Relaxed structures: Fm-3m MgO(100) on I-42d CuGaS2(110)

9 cells of MgO(100) on 2 of CuGaS2(110), with [01-3] along [1-11]; the film is strained by +2.6% and −2.9% in the plane and +0.4% along its normal. The learned potential PET-MAD placed the film on the substrate, for up to three pairs of terminations. DFT then relaxed up to 6 Å on each side of the interface, with the rest of the substrate held and the rest of the film rigid, and the same atoms of each slab alone.

The interface (24 Cu, 24 Ga, 81 Mg, 81 O and 48 S atoms), relaxed in r2SCAN+rVV10:
258
Lattice="6.4373 0 0 2.3081 12.1945 0 0 0 53.76" pbc="T T F"
S 3.248 2.337 6.605
S 7.621 8.434 6.605
S 5.389 5.406 6.929
S 3.324 11.504 6.929
Ga 2.928 0.373 7.45
Ga 7.301 6.471 7.45
Cu 5.068 3.237 7.458
Cu 3.003 9.334 7.458
Cu 2.353 2.87 8.626
Cu 6.726 8.968 8.626
S 6.526 2.283 8.837
S 2.195 5.25 8.804
Ga 4.312 6.092 8.802
S 4.461 8.38 8.837
S 6.568 11.347 8.804
Ga 8.684 12.189 8.802
S 3.263 2.287 10.671
Ga 5.424 3.061 10.681
S 5.42 5.346 10.688
Cu 7.58 6.093 10.666
S 7.636 8.384 10.671
Ga 3.359 9.158 10.681
S 3.355 11.443 10.688
Cu 5.516 12.19 10.666
Cu 0 0 12.557
S 6.467 2.285 12.559
Ga 2.186 3.049 12.557
S 2.218 5.337 12.555
Cu 4.373 6.097 12.557
S 4.402 8.382 12.559
Ga 6.559 9.146 12.557
S 6.59 11.434 12.555
Ga 3.219 0 14.433
S 3.25 2.288 14.434
Cu 5.405 3.049 14.433
S 5.434 5.334 14.431
Ga 1.154 6.097 14.433
S 7.623 8.385 14.434
Cu 3.34 9.146 14.433
S 3.37 11.431 14.431
Ga 0 0 16.309
S 6.469 2.288 16.307
Cu 2.186 3.049 16.309
S 2.216 5.334 16.31
Ga 4.373 6.097 16.309
S 4.404 8.385 16.307
Cu 6.559 9.146 16.309
S 6.588 11.431 16.31
Cu 3.219 0 18.184
S 3.248 2.285 18.183
Ga 5.405 3.049 18.184
S 5.436 5.337 18.186
Cu 1.154 6.097 18.184
S 7.621 8.382 18.183
Ga 3.34 9.146 18.184
S 3.372 11.434 18.186
Cu 0 0 20.06
S 6.467 2.285 20.062
Ga 2.186 3.049 20.06
S 2.218 5.337 20.058
Cu 4.373 6.097 20.06
S 4.402 8.382 20.062
Ga 6.559 9.146 20.06
S 6.59 11.434 20.058
Ga 3.219 0 21.936
S 3.25 2.288 21.938
Cu 5.405 3.049 21.936
S 5.434 5.334 21.934
Ga 1.154 6.097 21.936
S 7.623 8.385 21.938
Cu 3.34 9.146 21.936
S 3.37 11.431 21.934
Ga 0.013 0.046 23.779
S 6.459 2.319 23.825
S 2.214 5.305 23.811
Ga 4.367 6.064 23.811
S 4.386 8.357 23.776
Cu 6.529 9.134 23.807
S 6.619 11.426 23.792
Cu 2.216 3.003 23.9
S 7.593 8.277 25.646
Ga 3.262 9.143 25.603
S 3.458 11.415 25.591
Ga 5.37 3.027 25.732
S 5.43 5.324 25.698
Cu 1.192 5.947 25.745
Cu 5.658 12.142 25.745
S 3.228 2.249 25.832
Ga 6.243 9.509 26.927
Cu 6.187 0.105 27.025
Cu 3.976 6.268 27.122
S 4.32 8.474 27.503
S 6.447 2.245 27.569
S 2.091 5.295 27.697
S 6.589 11.504 27.713
Ga 2.163 3.052 27.779
O 2.481 2.596 29.612
Mg 3.149 0.442 30.258
Mg 0.458 1.9 30.27
Mg 4.389 3.299 30.318
Mg 1.711 4.8 30.285
O 3.508 12.091 30.332
O 4.993 1.239 30.392
O 6.296 3.972 30.388
O 3.677 5.298 30.429
Mg 5.567 6.014 30.439
Mg 2.968 7.362 30.413
O 2.273 9.37 30.409
Mg 4.191 10.008 30.401
Mg 8.025 11.369 30.373
O 7.474 6.722 30.459
O 4.888 8.002 30.46
Mg 6.798 8.69 30.49
O 6.1 10.67 30.482
Mg 5.025 1.24 32.446
O 0.545 1.935 32.425
O 4.315 3.253 32.448
O 3.091 0.612 32.462
Mg 6.27 3.947 32.455
O 1.758 4.588 32.475
Mg 3.656 5.299 32.486
O 5.58 5.969 32.535
Mg 7.49 6.667 32.523
O 2.967 7.336 32.534
Mg 4.879 8.016 32.529
Mg 2.278 9.379 32.515
O 4.183 10.06 32.526
Mg 6.105 10.729 32.512
O 8.028 11.419 32.504
Mg 3.508 12.091 32.452
Mg 2.427 2.598 32.612
O 6.801 8.696 32.56
Mg 3.117 0.558 34.603
O 5.029 1.252 34.589
Mg 0.502 1.913 34.605
O 2.426 2.596 34.626
Mg 4.353 3.275 34.606
O 6.264 3.935 34.594
Mg 1.735 4.636 34.609
O 3.656 5.29 34.61
Mg 5.57 5.978 34.606
O 7.492 6.648 34.621
Mg 2.968 7.339 34.612
O 4.883 8.016 34.625
Mg 6.799 8.697 34.618
O 2.277 9.379 34.623
Mg 4.189 10.057 34.608
O 6.107 10.745 34.612
Mg 8.031 11.411 34.596
O 3.505 12.1 34.603
O 3.115 0.565 36.714
Mg 5.031 1.243 36.714
O 0.51 1.92 36.714
Mg 2.427 2.598 36.714
O 4.343 3.275 36.714
Mg 6.259 3.953 36.714
O 1.738 4.63 36.714
Mg 3.655 5.307 36.714
O 5.571 5.985 36.714
Mg 7.488 6.662 36.714
O 2.967 7.34 36.714
Mg 4.883 8.017 36.714
O 6.799 8.695 36.714
Mg 2.279 9.372 36.714
O 4.195 10.05 36.714
Mg 6.111 10.727 36.714
O 8.028 11.405 36.714
Mg 3.507 12.082 36.714
Mg 3.115 0.565 38.815
O 5.031 1.243 38.815
Mg 0.51 1.92 38.815
O 2.427 2.598 38.815
Mg 4.343 3.275 38.815
O 6.259 3.953 38.815
Mg 1.738 4.63 38.815
O 3.655 5.307 38.815
Mg 5.571 5.985 38.815
O 7.488 6.662 38.815
Mg 2.967 7.34 38.815
O 4.883 8.017 38.815
Mg 6.799 8.695 38.815
O 2.279 9.372 38.815
Mg 4.195 10.05 38.815
O 6.111 10.727 38.815
Mg 8.028 11.405 38.815
O 3.507 12.082 38.815
O 3.115 0.565 40.916
Mg 5.031 1.243 40.916
O 0.51 1.92 40.916
Mg 2.427 2.598 40.916
O 4.343 3.275 40.916
Mg 6.259 3.953 40.916
O 1.738 4.63 40.916
Mg 3.655 5.307 40.916
O 5.571 5.985 40.916
Mg 7.488 6.662 40.916
O 2.967 7.34 40.916
Mg 4.883 8.017 40.916
O 6.799 8.695 40.916
Mg 2.279 9.372 40.916
O 4.195 10.05 40.916
Mg 6.111 10.727 40.916
O 8.028 11.405 40.916
Mg 3.507 12.082 40.916
Mg 3.114 0.566 43.02
O 5.03 1.242 43.002
Mg 0.509 1.921 43.02
O 2.426 2.597 43.002
Mg 4.342 3.276 43.02
O 6.258 3.952 43.002
Mg 1.738 4.631 43.02
O 3.654 5.307 43.002
Mg 5.57 5.986 43.02
O 7.487 6.662 43.002
Mg 2.966 7.341 43.02
O 4.882 8.017 43.002
Mg 6.798 8.696 43.02
O 2.278 9.372 43.002
Mg 4.194 10.051 43.02
O 6.11 10.727 43.002
Mg 8.027 11.406 43.02
O 3.506 12.082 43.002
O 3.113 0.565 45.098
Mg 5.03 1.244 45.117
O 0.509 1.92 45.098
Mg 2.425 2.599 45.117
O 4.341 3.275 45.098
Mg 6.258 3.954 45.117
O 1.737 4.63 45.098
Mg 3.653 5.309 45.117
O 5.57 5.985 45.098
Mg 7.486 6.664 45.117
O 2.965 7.34 45.098
Mg 4.881 8.019 45.117
O 6.798 8.695 45.098
Mg 2.277 9.374 45.117
O 4.193 10.05 45.098
Mg 6.109 10.729 45.117
O 8.026 11.405 45.098
Mg 3.505 12.084 45.117
Mg 3.114 0.567 47.208
O 5.031 1.244 47.223
Mg 0.509 1.921 47.208
O 2.426 2.598 47.223
Mg 4.342 3.276 47.208
O 6.259 3.953 47.223
Mg 1.738 4.631 47.208
O 3.654 5.308 47.223
Mg 5.57 5.986 47.208
O 7.487 6.663 47.223
Mg 2.966 7.341 47.208
O 4.882 8.018 47.223
Mg 6.798 8.696 47.208
O 2.278 9.373 47.223
Mg 4.194 10.051 47.208
O 6.111 10.728 47.223
Mg 8.027 11.406 47.208
O 3.506 12.083 47.223

The strained slab of Fm-3m MgO(100) alone (81 Mg and 81 O atoms), relaxed in r2SCAN+rVV10:
162
Lattice="6.4373 0 0 2.3081 12.1945 0 0 0 30.24" pbc="T T F"
Mg 3.111 0.551 6.723
O 5.027 1.229 6.682
Mg 0.506 1.906 6.723
O 2.423 2.584 6.682
Mg 4.339 3.261 6.723
O 6.256 3.939 6.682
Mg 1.735 4.616 6.723
O 3.651 5.294 6.682
Mg 5.567 5.971 6.723
O 7.484 6.649 6.682
Mg 2.963 7.326 6.723
O 4.879 8.004 6.682
Mg 6.796 8.681 6.723
O 2.275 9.358 6.682
Mg 4.191 10.036 6.723
O 6.107 10.713 6.682
Mg 8.024 11.391 6.723
O 3.503 12.068 6.682
O 3.111 0.551 8.813
Mg 5.027 1.229 8.806
O 0.506 1.906 8.813
Mg 2.423 2.584 8.806
O 4.339 3.261 8.813
Mg 6.256 3.939 8.806
O 1.735 4.616 8.813
Mg 3.651 5.294 8.806
O 5.567 5.971 8.813
Mg 7.484 6.649 8.806
O 2.963 7.326 8.813
Mg 4.879 8.004 8.806
O 6.796 8.681 8.813
Mg 2.275 9.358 8.806
O 4.191 10.036 8.813
Mg 6.107 10.713 8.806
O 8.024 11.391 8.813
Mg 3.503 12.068 8.806
Mg 3.111 0.551 10.915
O 5.027 1.229 10.915
Mg 0.507 1.906 10.915
O 2.423 2.584 10.915
Mg 4.339 3.261 10.915
O 6.256 3.939 10.915
Mg 1.735 4.616 10.915
O 3.651 5.294 10.915
Mg 5.567 5.971 10.915
O 7.484 6.649 10.915
Mg 2.963 7.326 10.915
O 4.879 8.004 10.915
Mg 6.796 8.681 10.915
O 2.275 9.358 10.915
Mg 4.191 10.036 10.915
O 6.107 10.713 10.915
Mg 8.024 11.391 10.915
O 3.503 12.068 10.915
O 3.111 0.551 13.019
Mg 5.028 1.229 13.019
O 0.507 1.906 13.019
Mg 2.423 2.584 13.019
O 4.339 3.261 13.019
Mg 6.256 3.938 13.019
O 1.735 4.616 13.019
Mg 3.651 5.293 13.019
O 5.568 5.971 13.019
Mg 7.484 6.648 13.019
O 2.963 7.326 13.019
Mg 4.879 8.003 13.019
O 6.796 8.681 13.019
Mg 2.275 9.358 13.019
O 4.191 10.036 13.019
Mg 6.107 10.713 13.019
O 8.024 11.391 13.019
Mg 3.503 12.068 13.019
Mg 3.111 0.551 15.12
O 5.028 1.229 15.12
Mg 0.507 1.906 15.12
O 2.423 2.584 15.12
Mg 4.339 3.261 15.12
O 6.256 3.938 15.12
Mg 1.735 4.616 15.12
O 3.651 5.293 15.12
Mg 5.568 5.971 15.12
O 7.484 6.648 15.12
Mg 2.963 7.326 15.12
O 4.879 8.003 15.12
Mg 6.796 8.681 15.12
O 2.275 9.358 15.12
Mg 4.191 10.036 15.12
O 6.107 10.713 15.12
Mg 8.024 11.391 15.12
O 3.503 12.068 15.12
O 3.111 0.551 17.221
Mg 5.028 1.229 17.221
O 0.507 1.906 17.221
Mg 2.423 2.584 17.221
O 4.339 3.261 17.221
Mg 6.256 3.938 17.221
O 1.735 4.616 17.221
Mg 3.651 5.293 17.221
O 5.568 5.971 17.221
Mg 7.484 6.648 17.221
O 2.963 7.326 17.221
Mg 4.879 8.003 17.221
O 6.796 8.681 17.221
Mg 2.275 9.358 17.221
O 4.191 10.036 17.221
Mg 6.107 10.713 17.221
O 8.024 11.391 17.221
Mg 3.503 12.068 17.221
Mg 3.11 0.552 19.325
O 5.027 1.228 19.307
Mg 0.506 1.907 19.325
O 2.422 2.583 19.307
Mg 4.338 3.262 19.325
O 6.255 3.938 19.307
Mg 1.734 4.617 19.325
O 3.65 5.293 19.307
Mg 5.567 5.972 19.325
O 7.483 6.648 19.307
Mg 2.962 7.327 19.325
O 4.878 8.003 19.307
Mg 6.795 8.682 19.325
O 2.274 9.358 19.307
Mg 4.19 10.037 19.325
O 6.107 10.713 19.307
Mg 8.023 11.392 19.325
O 3.502 12.068 19.307
O 3.11 0.551 21.403
Mg 5.026 1.23 21.422
O 0.505 1.906 21.403
Mg 2.421 2.585 21.422
O 4.338 3.261 21.403
Mg 6.254 3.94 21.422
O 1.733 4.616 21.403
Mg 3.649 5.295 21.422
O 5.566 5.971 21.403
Mg 7.482 6.65 21.422
O 2.961 7.326 21.403
Mg 4.878 8.005 21.422
O 6.794 8.681 21.403
Mg 2.273 9.36 21.422
O 4.189 10.036 21.403
Mg 6.106 10.715 21.422
O 8.022 11.391 21.403
Mg 3.501 12.07 21.422
Mg 3.11 0.553 23.513
O 5.027 1.23 23.529
Mg 0.506 1.907 23.513
O 2.422 2.584 23.529
Mg 4.338 3.262 23.513
O 6.255 3.939 23.529
Mg 1.734 4.617 23.513
O 3.651 5.294 23.529
Mg 5.567 5.972 23.513
O 7.483 6.649 23.529
Mg 2.962 7.327 23.513
O 4.879 8.004 23.529
Mg 6.795 8.682 23.513
O 2.274 9.359 23.529
Mg 4.19 10.037 23.513
O 6.107 10.714 23.529
Mg 8.023 11.392 23.513
O 3.502 12.069 23.529
